Relaxed structures from a DFT study of a Si vacancy near the interface of SiO2 on Si0.75Ge0.25(001) strained to Si

They can include metastable forms and reference structures, such as a clean host or a free molecule. Learned potentials proposed many of the starting structures, and made any amorphous part.

A periodic cell (Ge40H12O138Si225, charge -1, net moment 1 μB), relaxed in HSE06:
415
Lattice="10.8886 10.8886 0 -10.8886 10.8886 0 0.5327 0.1803 30.2467" pbc="T T T"
O -8.079 8.2 0.192
O 2.81 8.209 0.187
O -2.572 2.716 0.288
O -2.566 13.612 0.292
Si 1.657 7.111 0.627
Si 1.651 17.997 0.64
Si -6.958 9.32 0.67
Si 3.932 9.329 0.663
Si -9.604 12.161 0.74
Si -6.47 15.027 0.664
Si 4.395 15.029 0.672
Si -3.453 7.405 0.826
Si -1.749 9.145 0.803
Si 1.269 12.193 0.754
Si -3.641 12.468 0.801
Si 7.243 12.458 0.797
Si -3.432 18.276 0.81
Si -1.739 20.008 0.785
Si -1.455 3.785 0.867
Si -1.455 14.685 0.88
Si 2.826 5.435 1.874
Si 2.803 16.326 1.907
Si -2.576 5.535 1.998
Si -5.337 8.213 2.011
Si 0.089 8.216 1.994
Si 5.58 8.217 1.977
Si -8.073 10.918 2.011
Si 2.81 10.938 1.997
Si -2.571 16.425 2.022
Si 0.087 19.097 2.011
Si 8.288 10.857 2.131
Si -5.206 13.667 2.087
Si 5.668 13.665 2.074
Si 0.048 2.61 2.195
Si -2.595 10.895 2.163
Si 0.038 13.526 2.231
Si 1.508 4.074 3.322
Si 4.205 6.794 3.289
Si -6.681 12.299 3.341
Si 4.192 12.314 3.343
Si 4.149 17.691 3.344
Si -3.906 4.165 3.412
Si -1.193 6.816 3.395
Si -9.424 9.55 3.386
Si -4.038 9.567 3.435
Si 1.458 9.568 3.364
Si 6.855 9.556 3.444
Si -3.893 15.048 3.439
Si 1.473 14.998 3.385
Si -1.201 17.714 3.427
Si 9.61 12.179 3.543
Si -1.294 12.244 3.603
Si -2.596 8.195 4.729
Si 2.859 8.187 4.669
Si -8.016 13.655 4.724
Si 2.857 13.667 4.741
Si -2.588 2.774 4.786
Ge 0.146 5.416 4.761
Ge -5.385 10.923 4.804
Ge 5.496 10.934 4.793
Ge 5.521 16.347 4.767
Ge -5.349 16.354 4.772
Si -2.598 19.087 4.771
Si 2.781 19.057 4.779
Ge 0.116 10.845 4.858
Si -2.58 13.741 4.904
Ge 0.103 16.338 4.855
Ge 0.12 21.713 4.862
Ge 1.537 6.832 6.137
Si 4.138 9.525 6.137
Si -1.221 4.066 6.176
Ge -3.949 6.845 6.161
Si -6.737 9.512 6.155
Si -1.279 9.487 6.199
Ge -9.368 12.288 6.159
Ge -3.968 12.306 6.196
Ge 1.492 12.312 6.178
Ge 6.908 12.331 6.175
Si -6.697 14.973 6.158
Si 4.163 14.997 6.176
Ge -3.935 17.713 6.204
Si -1.265 20.38 6.235
Ge 1.365 17.784 6.332
Si -1.29 15.115 6.368
Si -2.579 5.428 7.521
Si 2.877 5.449 7.545
Si -5.352 8.202 7.539
Si 0.114 8.156 7.53
Si 5.529 8.213 7.505
Si -8.034 10.882 7.537
Si 2.835 10.886 7.535
Si 8.284 10.914 7.516
Si 0.124 2.732 7.559
Si -2.596 10.89 7.555
Si -5.349 13.651 7.555
Si 0.097 13.655 7.581
Si 5.529 13.667 7.554
Si 2.835 16.356 7.57
Si -2.585 16.561 7.849
Si -0.136 19.081 7.85
Si 7.054 9.411 8.825
Si 1.521 4.068 8.885
Si -1.235 6.791 8.876
Si 4.218 6.831 8.901
Si -3.969 9.534 8.895
Si 1.484 9.507 8.881
Si 4.233 12.223 8.864
Si -6.702 12.276 8.868
Si -1.259 12.268 8.922
Si 9.643 12.255 8.905
Si 1.523 14.945 8.911
Si -3.957 14.975 8.892
Si 6.958 14.968 8.893
Si 4.196 17.728 8.916
Si 1.479 20.43 8.875
Si -2.164 18.678 9.596
Si -2.591 8.157 10.215
Ge 5.624 10.817 10.218
Ge 0.089 16.317 10.236
Ge 0.124 5.404 10.261
Si 2.857 8.189 10.263
Ge -5.36 10.914 10.266
Ge 0.109 10.856 10.277
Si -8.001 13.628 10.264
Si -2.609 13.636 10.288
Si 2.913 13.587 10.266
Si 8.304 13.622 10.281
Ge -5.31 16.323 10.294
Ge 5.582 16.33 10.274
Si 2.838 19.1 10.27
Ge 0.129 21.759 10.293
Si -1.274 20.169 11.388
Ge -3.708 17.732 11.451
Si -1.283 9.468 11.628
Si 4.216 9.533 11.641
Si -1.226 4.055 11.68
Ge -3.908 6.824 11.687
Ge 1.522 6.786 11.67
Si -6.723 9.565 11.665
Ge 1.557 12.226 11.663
Ge 6.924 12.247 11.678
Ge -9.343 12.264 11.672
Ge -3.996 12.299 11.707
Si -1.225 14.942 11.673
Si 4.247 14.928 11.663
Si -6.667 14.954 11.678
Ge 1.523 17.658 11.655
Si 8.292 10.68 12.831
Si 5.666 8.168 12.853
Si 0.047 18.988 12.948
Si 0.155 2.708 13.025
Si 0.054 8.105 12.996
Si -5.335 8.231 12.978
Si -2.652 10.809 12.975
Si 0.171 13.588 13.008
Si -2.553 16.314 13.031
Si 2.939 16.283 13.04
Si -2.546 5.417 13.072
Si 2.921 5.411 13.055
Si -8.024 10.896 13.119
Si 2.898 10.866 13.098
Si 5.555 13.632 13.126
Si -5.36 13.67 13.154
Si 9.633 12.083 14.137
Si -1.256 12.164 14.22
Si 4.334 6.87 14.279
Si 1.451 9.42 14.292
Si 6.919 9.477 14.328
Si 4.279 17.751 14.342
Si 1.428 20.301 14.274
Si 1.555 4.042 14.388
Si -4.008 9.517 14.405
Si 1.573 14.915 14.372
Si -1.235 17.671 14.435
Si -1.245 6.795 14.471
Si -6.711 12.301 14.545
Si 4.194 12.282 14.527
Si -3.896 15.02 14.459
Si 6.99 14.987 14.456
Si 2.858 8.123 15.636
Si 0.029 10.739 15.562
Si 10.91 10.727 15.55
Si 8.397 13.462 15.581
Si -2.501 13.527 15.651
Si 2.815 19.026 15.666
Ge 0.201 5.402 15.779
Ge -5.099 5.717 15.812
Ge 5.783 5.732 15.807
Si -2.632 8.201 15.783
Si 8.274 8.187 15.756
Ge 5.619 10.871 15.819
Ge 0.216 16.287 15.754
Si 3.012 2.959 15.929
Ge -5.304 10.909 15.88
Si 3.03 13.834 15.922
O -9.832 11.751 16.301
O 1.067 11.755 16.315
Si -0.829 3.583 16.884
Si -0.806 14.506 16.926
Si 4.211 4.595 17.044
Si 3.997 9.586 17.032
Si -1.475 9.743 17.05
Si 9.415 9.731 17.036
Si 4.215 15.474 17.05
Si 1.828 6.561 17.07
Si -6.924 9.595 17.062
Si -3.578 12.05 17.109
Si 7.317 12.028 17.074
Si 1.819 17.442 17.077
Si 0.795 2.003 17.418
O 2.301 2.616 17.424
Si 0.808 12.901 17.429
O 2.319 13.504 17.422
Ge -3.952 7.164 17.491
Ge 6.946 7.17 17.479
O 3.029 5.592 17.618
O -2.505 10.907 17.605
O 8.381 10.889 17.598
O 3.032 16.477 17.606
H 3.063 10.535 17.697
H -7.861 10.517 17.76
H -1.348 3.939 18.215
O -5.855 14.868 18.308
H -1.253 14.895 18.275
O 5.028 14.87 18.326
O 1.109 7.228 18.373
O -0.899 8.955 18.37
O -4.066 12.911 18.409
O 6.824 12.919 18.352
O 1.102 18.081 18.392
O -0.891 19.833 18.355
Si -5.554 8.56 18.599
Si 5.346 8.563 18.593
O 0.294 1.264 18.767
O 0.308 12.153 18.774
O -3.334 4.473 19.144
Si -0.245 7.674 19.121
Si -4.561 14.297 19.075
Si 6.336 14.286 19.061
O -3.335 15.363 19.143
Si -0.249 18.558 19.124
O -1.281 6.414 19.173
O -1.291 17.307 19.186
Si -2.862 6.022 19.371
O -4.965 9.857 19.44
O 5.924 9.86 19.443
Si -2.871 16.914 19.369
O -6.136 7.546 19.76
O 4.758 7.545 19.75
Si 0.024 1.27 20.352
Si 0.038 12.156 20.358
O 0.172 8.157 20.607
O -5.053 13.999 20.57
O 5.868 13.956 20.557
O 0.171 19.054 20.606
O -1.546 12.106 20.742
O 9.328 12.099 20.735
O 0.665 2.627 20.916
Si -5.251 10.424 20.933
Si 5.634 10.415 20.938
O -10.195 10.803 20.948
O 0.689 13.509 20.919
O -3.115 6.321 20.963
O 0.699 10.794 20.952
O -6.247 11.69 20.998
O 4.636 11.678 21.009
O -3.129 17.212 20.961
O -7.635 13.877 21.228
O 3.279 13.889 21.214
Si -6.311 7.688 21.366
Si 4.574 7.679 21.357
Si -6.177 13.246 21.438
Si 4.727 13.237 21.432
O -3.85 10.919 21.54
Si 0.038 9.448 21.567
O 7.034 10.905 21.552
Si 0.04 20.343 21.567
O 1.591 4.981 21.668
O 3.056 7.267 21.721
O 1.608 15.869 21.658
O 3.061 18.168 21.736
Si 1.786 3.361 21.803
O -5.949 9.219 21.77
O 4.934 9.208 21.769
O -1.546 9.716 21.798
O 9.347 9.717 21.808
Si -2.295 11.148 21.825
Si 8.589 11.145 21.828
Si 1.812 14.251 21.797
O -5.334 6.708 22.188
O 5.544 6.699 22.187
Si -3.846 6.128 22.401
Si -3.854 17.014 22.399
Si 2.339 6.095 22.57
Si 2.34 16.986 22.568
O -3.906 4.574 22.867
O -3.907 15.46 22.867
O 0.748 9.172 22.98
O -5.678 13.434 22.967
O 5.221 13.434 22.962
O 0.764 20.067 22.974
O 1.548 2.819 23.302
O -2.153 11.804 23.286
O 8.735 11.81 23.285
O 1.584 13.71 23.298
O 3.476 5.272 23.371
O 3.478 16.17 23.375
O -3.144 6.97 23.596
O -3.151 17.858 23.593
O 1.357 6.736 23.671
O 1.337 17.617 23.657
Si -4.689 14.396 23.814
Si 6.203 14.397 23.814
H 1.981 3.24 24.049
H 2.008 14.138 24.045
Si 0.664 8.101 24.18
Si 0.662 18.991 24.168
O -0.855 7.76 24.53
O -0.864 18.678 24.51
O -3.679 13.451 24.64
O 7.213 13.454 24.644
Si -2.797 12.1 24.726
Si 8.09 12.1 24.727
Si 3.924 5.122 24.903
O -5.559 15.231 24.896
O 5.33 15.228 24.895
Si 3.928 16.016 24.906
Si -2.3 18.134 24.941
Si -2.301 7.238 24.951
O -3.708 10.827 25.184
O 7.176 10.825 25.177
O 1.371 8.703 25.482
O 1.38 19.571 25.473
O 2.743 4.225 25.567
O 4.07 6.572 25.581
O 2.744 15.125 25.571
O 4.082 17.464 25.583
O -1.565 12.363 25.736
O 9.321 12.357 25.741
O -2.173 5.843 25.777
O -2.144 16.739 25.762
O -2.944 8.392 25.899
O 7.937 8.389 25.895
O -5.455 8.849 25.989
O 5.426 8.845 25.986
H -8.049 10.633 26.137
Si -4.012 9.579 26.18
Si 6.869 9.577 26.173
H 2.833 10.644 26.165
O 0.756 2.708 26.416
O 0.757 13.601 26.408
Si -6.348 7.674 26.679
Si 4.532 7.67 26.676
Si -8.752 9.461 26.668
Si 2.13 9.467 26.685
Si -0.741 2.252 26.879
Si 2.031 3.588 26.871
Si -0.739 13.146 26.873
Si 2.029 14.481 26.87
O -1.541 3.628 27.222
Si -1.925 5.208 27.246
O -1.535 14.523 27.215
Si -1.915 16.104 27.234
O -7.663 8.402 27.282
O 3.219 8.399 27.283
O -7.769 13.539 27.6
O 3.116 13.539 27.595
O -3.973 10.206 27.68
O 6.906 10.21 27.671
O -5.587 15.055 27.678
O 5.295 15.065 27.684
O 1.616 4.799 27.841
O 5.381 6.848 27.793
O -5.497 6.856 27.797
O 1.059 9.957 27.8
O 1.613 15.686 27.848
O 1.062 20.846 27.773
O -0.709 6.042 27.945
O -0.706 16.934 27.95
O -5.529 12.353 28.027
O 5.358 12.366 28.024
O -3.29 5.386 28.086
O -0.558 12.085 28.089
O 10.331 12.079 28.094
O -3.289 16.285 28.055
Si -6.321 13.736 28.286
Si 4.56 13.744 28.287
Si -4.866 16.354 28.352
Si 6.017 16.359 28.366
Si 0.571 5.548 28.816
Si 0.12 10.795 28.818
Si 11.015 10.781 28.806
Si -4.737 11.138 28.765
Si 6.145 11.144 28.755
Si 0.572 16.437 28.824
O 1.379 6.741 29.543
O -0.981 9.793 29.469
O 9.921 9.769 29.451
H -3.203 7.36 29.637
O -5.777 10.204 29.583
O 5.1 10.215 29.57
O 1.381 17.629 29.551
H -3.174 18.21 29.623
O -3.668 11.84 29.742
O 7.216 11.839 29.732
O 0.006 4.479 29.874
O -6.478 14.053 29.864
O 4.388 14.062 29.863
O 0.006 15.373 29.885
H 2.393 2.408 30.04
O -5.104 16.269 29.957
O 5.756 16.279 29.968
O -9.91 11.265 30.081
O 0.962 11.296 30.094
H 2.353 13.343 30.054

A periodic cell (Ge40H12O138Si225, charge -2), relaxed in HSE06:
415
Lattice="10.8886 10.8886 0 -10.8886 10.8886 0 0.5327 0.1803 30.2467" pbc="T T T"
O -8.078 8.206 0.186
O 2.803 8.221 0.182
O -2.58 2.731 0.285
O -2.567 13.615 0.285
Si 1.65 7.122 0.627
Si 1.652 18.003 0.638
Si 1.282 1.285 0.736
Si -6.959 9.326 0.668
Si 3.927 9.338 0.663
Si -6.474 15.032 0.666
Si 4.396 15.034 0.674
Si -3.451 7.414 0.829
Si -1.748 9.153 0.809
Si 1.271 12.199 0.758
Si -3.642 12.472 0.801
Si 7.239 12.47 0.797
Si -3.436 18.285 0.806
Si -1.742 20.016 0.783
Si -1.463 3.8 0.869
Si -1.458 14.689 0.877
Si 2.818 5.443 1.87
Si 2.803 16.331 1.904
Si -2.583 5.545 2.008
Si -5.336 8.221 2.01
Si 0.088 8.226 2.003
Si 5.574 8.227 1.972
Si -8.072 10.929 2.003
Si 2.809 10.945 2.005
Si -2.573 16.432 2.015
Si 0.086 19.105 2.005
Si 8.285 10.869 2.125
Si -5.208 13.671 2.084
Si 5.665 13.672 2.081
Si 0.044 2.624 2.189
Si -2.596 10.902 2.166
Si 0.036 13.53 2.228
Si 1.507 4.08 3.325
Si 4.193 6.805 3.283
Si -6.681 12.305 3.341
Si 4.152 17.696 3.34
Si -3.914 4.173 3.424
Si -1.194 6.822 3.403
Si -9.423 9.562 3.376
Si -4.038 9.574 3.439
Si 1.454 9.581 3.377
Si 6.847 9.57 3.435
Si 4.188 12.322 3.353
Si 1.473 15.002 3.38
Si -3.897 15.056 3.433
Si -1.204 17.722 3.419
Si 9.605 12.196 3.535
Si -1.297 12.252 3.605
Si -2.597 8.202 4.737
Si 2.858 8.198 4.677
Si -8.016 13.66 4.728
Si 2.851 13.677 4.749
Si -2.595 2.779 4.793
Ge 0.146 5.42 4.769
Ge 5.526 5.473 4.756
Ge -5.382 10.932 4.808
Ge 5.494 10.94 4.8
Ge 0.105 16.346 4.843
Ge 5.508 16.353 4.781
Si -2.607 19.1 4.753
Si 2.788 19.068 4.764
Ge 0.119 21.731 4.844
Ge 0.114 10.864 4.872
Si -2.582 13.753 4.9
Ge 1.54 6.837 6.144
Si 4.136 9.535 6.149
Si -1.221 4.065 6.181
Ge -3.95 6.848 6.168
Si -6.734 9.517 6.153
Si -1.279 9.497 6.206
Ge -9.367 12.287 6.16
Ge -3.965 12.317 6.2
Ge 1.482 12.34 6.201
Ge 6.907 12.331 6.188
Si -6.694 14.978 6.16
Si 4.144 15.006 6.197
Ge -3.966 17.735 6.175
Si -1.272 20.405 6.203
Ge 1.381 17.793 6.306
Si -1.293 15.129 6.358
Si -2.581 5.427 7.526
Si -5.355 8.205 7.545
Si 0.115 8.162 7.536
Si 5.54 8.237 7.517
Si -8.033 10.879 7.541
Si 2.831 10.902 7.541
Si 8.267 10.893 7.525
Si 0.123 2.725 7.564
Si 2.884 5.454 7.552
Si -2.594 10.902 7.563
Si -5.336 13.669 7.565
Si 0.091 13.696 7.606
Si 5.518 13.668 7.559
Si 2.805 16.363 7.591
Si -2.608 16.591 7.792
Si -0.128 19.095 7.773
Si 1.525 4.065 8.885
Si -1.235 6.793 8.877
Si 4.232 6.836 8.902
Si 7.136 9.324 8.857
Si -3.969 9.54 8.897
Si 1.486 9.515 8.885
Si 4.216 12.24 8.883
Si 9.641 12.236 8.901
Si -6.695 12.28 8.866
Si -1.263 12.288 8.929
Si -3.943 15.002 8.902
Si 6.955 14.963 8.896
Si 4.187 17.732 8.92
Si 1.476 20.416 8.869
Si 1.424 15.051 8.976
Si -1.911 18.45 9.503
Si -2.591 8.159 10.216
Ge 5.642 10.789 10.18
Ge -0.098 16.52 10.214
Ge 0.126 5.401 10.26
Si 2.865 8.191 10.262
Ge -5.358 10.919 10.272
Ge 0.111 10.869 10.279
Si -7.997 13.623 10.266
Si 2.867 13.635 10.254
Si 8.304 13.606 10.277
Si -2.588 13.668 10.308
Ge -5.294 16.34 10.315
Ge 5.575 16.326 10.274
Si 2.82 19.082 10.286
Ge 0.121 21.733 10.294
Ge -3.649 17.737 11.448
Si -1.247 20.08 11.354
Si -1.281 9.473 11.626
Si 4.239 9.525 11.634
Si -1.226 4.044 11.673
Ge -3.909 6.82 11.682
Ge 1.527 6.784 11.665
Si -6.727 9.559 11.66
Ge -9.341 12.248 11.66
Ge 1.564 12.233 11.668
Ge 6.932 12.211 11.662
Ge -3.987 12.312 11.704
Si 4.246 14.917 11.665
Si -6.66 14.953 11.674
Si -1.181 14.968 11.688
Ge 1.523 17.605 11.669
Si 5.681 8.14 12.841
Si 8.311 10.625 12.789
Si 0.156 2.692 13.015
Si 0.056 8.105 12.99
Si -5.337 8.227 12.976
Si -2.65 10.814 12.974
Si 0.17 13.584 13.018
Si 0.076 18.969 12.962
Si -2.544 5.409 13.063
Si 2.923 5.404 13.051
Si -8.022 10.889 13.119
Si 2.91 10.859 13.086
Si 5.564 13.608 13.107
Si -2.559 16.29 13.051
Si 2.952 16.272 13.053
Si -5.356 13.67 13.159
Si 9.635 12.047 14.109
Si -1.25 12.157 14.228
Si 4.336 6.865 14.274
Si 1.458 9.416 14.286
Si 6.93 9.456 14.314
Si 4.288 17.741 14.346
Si 1.438 20.292 14.285
Si 1.554 4.032 14.378
Si -4.007 9.515 14.398
Si 1.583 14.9 14.383
Si 6.993 14.97 14.441
Si -1.229 17.655 14.437
Si -1.244 6.791 14.46
Si -6.71 12.296 14.542
Si 4.203 12.272 14.521
Si -3.891 15.006 14.479
Si 0.026 21.606 15.547
Si 2.859 8.114 15.632
Si 0.033 10.728 15.563
Si 8.401 13.437 15.552
Si -2.495 13.515 15.668
Si 2.825 19.017 15.673
Ge 0.202 5.398 15.769
Ge -5.09 5.701 15.808
Ge 5.78 5.726 15.809
Si -2.629 8.197 15.776
Si 8.282 8.175 15.754
Ge 5.633 10.856 15.805
Ge 0.223 16.278 15.759
Si 3.011 2.955 15.924
Ge -5.299 10.907 15.879
Si 3.039 13.819 15.925
O 1.05 0.86 16.303
O 1.073 11.741 16.32
Si -0.837 3.575 16.859
Si -0.795 14.497 16.936
Si 4.209 4.59 17.043
Si 4.005 9.579 17.021
Si 9.417 9.722 17.031
Si 4.221 15.464 17.049
Si 1.828 6.553 17.067
Si -6.914 9.589 17.064
Si -1.471 9.733 17.05
Si -3.571 12.039 17.118
Si 7.325 12.018 17.061
Si 1.825 17.431 17.08
Si 0.789 2.007 17.411
O 2.296 2.616 17.421
Si 0.819 12.89 17.428
O 2.334 13.483 17.43
Ge -3.945 7.152 17.485
Ge 6.946 7.166 17.476
O 3.025 5.582 17.622
O -2.504 10.89 17.616
O 8.388 10.883 17.599
O 3.041 16.467 17.613
H 3.078 10.532 17.69
H -7.848 10.508 17.77
H -1.376 3.929 18.184
O 6.834 12.916 18.339
O -5.858 14.854 18.308
H -1.236 14.877 18.291
O 5.034 14.866 18.332
O 1.112 7.217 18.375
O -0.902 8.941 18.374
O -4.066 12.897 18.421
O 1.109 18.069 18.4
O -0.884 19.827 18.354
Si -5.543 8.552 18.595
Si 5.348 8.558 18.588
O 0.29 1.276 18.767
O 0.318 12.142 18.777
Si -0.242 7.663 19.121
Si -4.562 14.288 19.073
Si 6.344 14.277 19.055
O -3.337 15.356 19.145
Si -0.247 18.549 19.12
O -3.328 4.465 19.156
O -1.274 6.4 19.183
O -1.291 17.3 19.187
Si -2.858 6.016 19.368
O -4.951 9.845 19.445
O 5.922 9.854 19.445
Si -2.872 16.909 19.363
O 4.753 7.543 19.749
O -6.132 7.541 19.759
Si 0.018 1.269 20.348
Si 0.044 12.149 20.357
O 0.176 8.15 20.609
O 5.877 13.937 20.552
O -5.055 13.998 20.571
O 0.167 19.046 20.606
O -1.541 12.098 20.742
O 9.323 12.097 20.734
O 0.659 2.62 20.928
Si -5.244 10.416 20.932
Si 5.631 10.409 20.938
O -10.202 10.798 20.941
O 0.691 13.502 20.924
O -3.116 6.323 20.962
O 0.703 10.789 20.957
O -6.24 11.682 20.998
O 4.629 11.67 21.015
O -3.128 17.207 20.959
O -7.638 13.864 21.234
O 3.284 13.89 21.209
Si -6.31 7.685 21.362
Si 4.572 7.675 21.353
Si -6.176 13.239 21.437
Si 4.729 13.231 21.427
O -3.846 10.912 21.548
Si 0.042 9.441 21.566
O 7.029 10.903 21.556
Si 0.035 20.339 21.56
O 1.593 4.973 21.669
O 3.055 7.263 21.723
O 1.607 15.865 21.658
O 3.06 18.167 21.734
Si 1.785 3.353 21.808
O -5.946 9.214 21.772
O 4.932 9.202 21.772
O -1.541 9.71 21.804
O 9.341 9.714 21.805
Si -2.29 11.143 21.825
Si 8.585 11.142 21.826
Si 1.816 14.248 21.795
O -5.338 6.702 22.189
O 5.542 6.694 22.184
Si -3.848 6.128 22.396
Si -3.855 17.012 22.395
Si 2.339 6.09 22.569
Si 2.339 16.986 22.565
O -3.904 4.573 22.863
O -3.909 15.459 22.868
O 0.754 9.165 22.98
O -5.677 13.428 22.968
O 5.22 13.434 22.958
O 0.759 20.068 22.97
O 1.548 2.821 23.311
O -2.147 11.803 23.285
O 8.734 11.807 23.283
O 1.596 13.706 23.297
O 3.478 5.269 23.371
O 3.476 16.171 23.374
O -3.15 6.971 23.593
O -3.157 17.856 23.592
O 1.355 6.728 23.671
O 1.334 17.618 23.652
Si -4.69 14.393 23.813
Si 6.203 14.397 23.809
H 2.019 14.14 24.042
H 1.98 3.249 24.054
Si 0.663 8.095 24.178
Si 0.658 18.992 24.163
O -0.858 7.759 24.521
O -0.868 18.677 24.505
O -3.676 13.451 24.638
O 7.212 13.454 24.64
Si -2.794 12.1 24.724
Si 8.092 12.102 24.724
Si 3.926 5.124 24.903
Si -2.304 7.239 24.945
O -5.56 15.225 24.896
O 5.33 15.229 24.89
Si 3.929 16.018 24.904
Si -2.303 18.135 24.938
O -3.706 10.827 25.181
O 7.18 10.828 25.18
O 1.367 8.693 25.483
O 1.375 19.572 25.469
O 2.74 4.237 25.572
O 4.079 6.576 25.575
O 2.745 15.127 25.569
O 4.085 17.467 25.581
O -1.563 12.364 25.735
O 9.325 12.365 25.734
O -2.175 5.843 25.769
O -2.147 16.741 25.761
O -2.945 8.392 25.895
O 7.936 8.39 25.894
O -5.455 8.852 25.988
O 5.426 8.851 25.987
H -8.052 10.634 26.128
Si -4.011 9.581 26.179
Si 6.87 9.581 26.177
H 2.829 10.638 26.154
O 0.756 2.719 26.417
O 0.759 13.604 26.406
Si -6.349 7.677 26.678
Si 4.534 7.673 26.675
Si -8.756 9.463 26.663
Si 2.127 9.463 26.682
Si -0.741 2.259 26.877
Si 2.031 3.596 26.876
Si -0.737 13.149 26.872
Si 2.03 14.486 26.869
O -1.544 3.633 27.219
Si -1.925 5.213 27.241
O -1.535 14.526 27.211
Si -1.914 16.107 27.233
O -7.666 8.405 27.275
O 3.218 8.398 27.279
O -7.766 13.543 27.596
O 3.117 13.546 27.595
O -3.971 10.211 27.676
O 6.905 10.214 27.673
O -5.586 15.059 27.675
O 5.296 15.071 27.68
O -5.499 6.86 27.797
O 5.384 6.851 27.79
O 1.057 9.958 27.793
O 1.612 15.692 27.842
O 1.059 20.853 27.766
O 1.618 4.804 27.851
O -0.705 6.05 27.929
O -0.705 16.938 27.945
O -5.528 12.357 28.025
O 5.358 12.37 28.014
O -3.289 5.396 28.08
O -0.557 12.087 28.086
O 10.328 12.083 28.088
O -3.288 16.286 28.054
Si -6.319 13.74 28.285
Si 4.563 13.749 28.285
Si -4.865 16.357 28.353
Si 6.018 16.364 28.366
Si 0.567 5.56 28.816
Si 0.124 10.799 28.819
Si 11.014 10.786 28.803
Si -4.736 11.141 28.764
Si 6.142 11.152 28.755
Si 0.572 16.441 28.823
O 9.921 9.775 29.446
O 1.37 6.758 29.539
O -0.976 9.799 29.471
O 1.383 17.633 29.546
H -3.198 7.365 29.639
O -5.776 10.205 29.575
O 5.092 10.226 29.567
H -3.177 18.223 29.618
O -3.666 11.843 29.739
O 7.211 11.854 29.728
O -0.011 4.498 29.87
O -6.48 14.059 29.861
O 4.395 14.066 29.86
O 0.004 15.374 29.878
H 2.385 2.42 30.031
O -5.106 16.272 29.955
O 5.76 16.282 29.966
O -9.908 11.274 30.073
O 0.976 11.303 30.084
H 2.358 13.352 30.062
